Relaxed structures from a DFT study of interstitial C in Ge (Fd-3m)

They can include metastable forms and reference structures, such as a clean host or a free molecule. Learned potentials proposed many of the starting structures, and made any amorphous part.

A periodic cell (CGe216), relaxed in HSE06:
217
Lattice="-16.9712 0.0001 0 -0.0001 16.9732 0 0 0 -16.9735" pbc="T T T"
Ge -16.002 11.868 -16.406
Ge -16.268 0.702 -16.269
Ge -10.614 0.72 -16.264
Ge -4.938 0.698 -16.269
Ge -13.448 3.541 -16.266
Ge -7.794 3.503 -16.258
Ge -2.122 3.538 -16.265
Ge -10.59 6.345 -16.258
Ge -16.263 6.39 -16.29
Ge -7.799 9.187 -16.257
Ge -10.606 12.026 -16.266
Ge -5.012 12.034 -16.262
Ge -2.11 14.814 -16.285
Ge -13.398 14.878 -16.266
Ge -7.797 14.869 -16.265
Ge -5.032 6.295 -16.243
Ge -13.389 9.171 -16.241
Ge -2.451 9.057 -16.128
Ge -0.661 13.271 -15.017
Ge -0.707 2.121 -14.854
Ge -14.864 4.97 -14.857
Ge -0.71 7.828 -14.899
Ge -14.857 16.25 -14.862
Ge -3.519 16.243 -14.862
Ge -12.042 2.12 -14.85
Ge -6.35 2.113 -14.849
Ge -9.191 4.928 -14.841
Ge -3.534 4.95 -14.845
Ge -11.982 7.765 -14.836
Ge -6.397 7.766 -14.836
Ge -14.74 10.6 -14.785
Ge -9.2 10.611 -14.843
Ge -3.687 10.629 -14.758
Ge -12.006 13.445 -14.844
Ge -6.397 13.457 -14.84
Ge -9.202 16.283 -14.847
Ge -2.107 6.391 -13.461
Ge -16.263 9.219 -13.461
Ge -2.115 12.004 -13.476
Ge -16.28 14.76 -13.526
Ge -13.454 0.699 -13.437
Ge -7.775 0.711 -13.436
Ge -2.116 0.694 -13.445
Ge -16.269 3.544 -13.442
Ge -10.623 3.529 -13.433
Ge -4.941 3.531 -13.431
Ge -7.792 6.347 -13.418
Ge -13.435 6.37 -13.44
Ge -10.59 9.187 -13.416
Ge -5.032 9.172 -13.365
Ge -13.372 12.031 -13.385
Ge -7.795 12.027 -13.425
Ge -10.605 14.864 -13.432
Ge -4.949 14.852 -13.442
Ge -0.695 16.217 -12.073
Ge -14.859 2.124 -12.027
Ge -9.195 2.122 -12.023
Ge -3.527 2.113 -12.022
Ge -12.034 4.949 -12.02
Ge -6.357 4.944 -12.015
Ge -0.716 4.961 -12.032
Ge -14.864 7.787 -12.04
Ge -9.191 7.77 -11.999
Ge -3.535 7.774 -12.021
Ge -11.989 10.602 -11.988
Ge -6.411 10.615 -11.98
Ge -0.713 10.606 -12.031
Ge -14.85 13.432 -12.034
Ge -9.201 13.446 -12.013
Ge -3.522 13.43 -12.049
Ge -12.03 16.27 -12.022
Ge -6.361 16.268 -12.025
Ge -16.273 0.692 -10.633
Ge -10.611 0.71 -10.611
Ge -4.95 0.709 -10.609
Ge -13.446 3.535 -10.606
Ge -7.782 3.536 -10.607
Ge -2.12 3.54 -10.611
Ge -16.269 6.371 -10.615
Ge -10.623 6.362 -10.599
Ge -4.941 6.36 -10.602
Ge -13.448 9.195 -10.612
Ge -7.794 9.187 -10.574
Ge -2.122 9.194 -10.609
Ge -16.268 12.024 -10.617
Ge -10.599 12.028 -10.587
Ge -4.94 12.023 -10.619
Ge -2.119 14.847 -10.624
Ge -13.45 14.858 -10.615
Ge -7.775 14.856 -10.609
Ge -12.023 2.126 -9.197
Ge -6.365 2.124 -9.195
Ge -0.704 2.127 -9.197
Ge -14.859 4.957 -9.195
Ge -9.195 4.953 -9.193
Ge -3.527 4.951 -9.183
Ge -12.042 7.779 -9.191
Ge -6.35 7.778 -9.183
Ge -0.707 7.783 -9.192
Ge -14.859 10.611 -9.195
Ge -9.199 10.611 -9.182
Ge -3.534 10.611 -9.195
Ge -12.036 13.442 -9.197
Ge -6.351 13.443 -9.205
Ge -0.707 13.44 -9.2
Ge -14.856 16.275 -9.2
Ge -9.194 16.27 -9.198
Ge -3.529 16.269 -9.205
Ge -13.442 0.716 -7.787
Ge -7.781 0.712 -7.782
Ge -2.121 0.713 -7.784
Ge -10.611 3.54 -7.78
Ge -4.95 3.538 -7.78
Ge -16.273 3.563 -7.763
Ge -13.454 6.367 -7.77
Ge -7.775 6.365 -7.782
Ge -2.116 6.374 -7.765
Ge -16.268 9.198 -7.772
Ge -10.614 9.193 -7.791
Ge -4.938 9.198 -7.769
Ge -13.444 12.026 -7.78
Ge -7.779 12.032 -7.801
Ge -2.121 12.027 -7.782
Ge -16.268 14.86 -7.786
Ge -10.617 14.859 -7.79
Ge -4.944 14.86 -7.787
Ge -14.856 2.13 -6.372
Ge -9.194 2.127 -6.367
Ge -3.528 2.134 -6.367
Ge -12.03 4.952 -6.368
Ge -6.361 4.954 -6.366
Ge -9.202 7.776 -6.38
Ge -12.006 10.617 -6.383
Ge -6.392 10.606 -6.392
Ge -0.713 10.615 -6.359
Ge -14.854 13.45 -6.367
Ge -9.187 13.449 -6.388
Ge -3.538 13.441 -6.37
Ge -12.026 16.276 -6.374
Ge -6.359 16.275 -6.373
Ge -0.713 16.269 -6.367
Ge -0.695 5.002 -6.315
Ge -14.857 7.791 -6.347
Ge -3.519 7.791 -6.341
Ge -16.268 0.715 -4.957
Ge -10.617 0.719 -4.956
Ge -4.944 0.716 -4.957
Ge -13.45 3.544 -4.955
Ge -7.775 3.539 -4.954
Ge -10.605 6.361 -4.961
Ge -13.398 9.195 -4.975
Ge -7.797 9.194 -4.967
Ge -16.259 12.025 -4.955
Ge -10.59 12.033 -4.974
Ge -5.008 12.042 -4.997
Ge -13.431 14.859 -4.956
Ge -7.788 14.869 -4.967
Ge -2.119 3.553 -4.944
Ge -4.949 6.371 -4.949
Ge -16.28 6.455 -4.857
Ge -2.11 9.214 -4.911
Ge -2.121 14.849 -4.946
Ge -6.397 7.769 -3.554
Ge -14.77 10.65 -3.589
Ge -3.642 10.6 -3.598
Ge -11.977 13.464 -3.561
Ge -12.036 2.127 -3.54
Ge -6.351 2.135 -3.54
Ge -0.707 2.129 -3.537
Ge -9.201 4.942 -3.543
Ge -14.85 4.963 -3.529
Ge -3.522 4.978 -3.527
Ge -12.006 7.774 -3.543
Ge -9.2 10.611 -3.546
Ge -0.699 13.434 -3.531
Ge -6.391 13.451 -3.548
Ge -14.854 16.27 -3.547
Ge -9.187 16.29 -3.547
Ge -3.538 16.273 -3.539
Ge -0.661 7.946 -3.368
Ge -13.376 12.058 -2.155
Ge -2.33 12.132 -2.23
Ge -13.444 0.709 -2.123
Ge -7.779 0.73 -2.13
Ge -2.121 0.711 -2.124
Ge -16.268 3.546 -2.121
Ge -10.599 3.516 -2.126
Ge -4.94 3.549 -2.121
Ge -13.372 6.314 -2.128
Ge -7.795 6.354 -2.125
Ge -2.115 6.405 -2.101
Ge -10.606 9.195 -2.124
Ge -5.012 9.191 -2.132
Ge -7.797 12.033 -2.13
Ge -16.259 14.857 -2.123
Ge -10.59 14.877 -2.13
Ge -5.007 14.899 -2.139
Ge -16.002 9.335 -1.965
Ge -14.859 2.124 -0.708
Ge -9.199 2.111 -0.708
Ge -3.534 2.124 -0.708
Ge -11.989 4.917 -0.699
Ge -6.411 4.909 -0.712
Ge -0.713 4.96 -0.704
Ge -14.74 7.714 -0.697
Ge -3.687 7.687 -0.726
Ge -9.2 7.772 -0.708
Ge -12.017 10.61 -0.708
Ge -6.404 10.609 -0.707
Ge -1.401 10.565 -0.663
Ge -9.2 13.448 -0.708
Ge -14.77 13.492 -0.747
Ge -3.641 13.5 -0.698
Ge -12.006 16.286 -0.714
Ge -6.392 16.295 -0.704
Ge -0.713 16.261 -0.713
C -16.57 10.336 -0.434
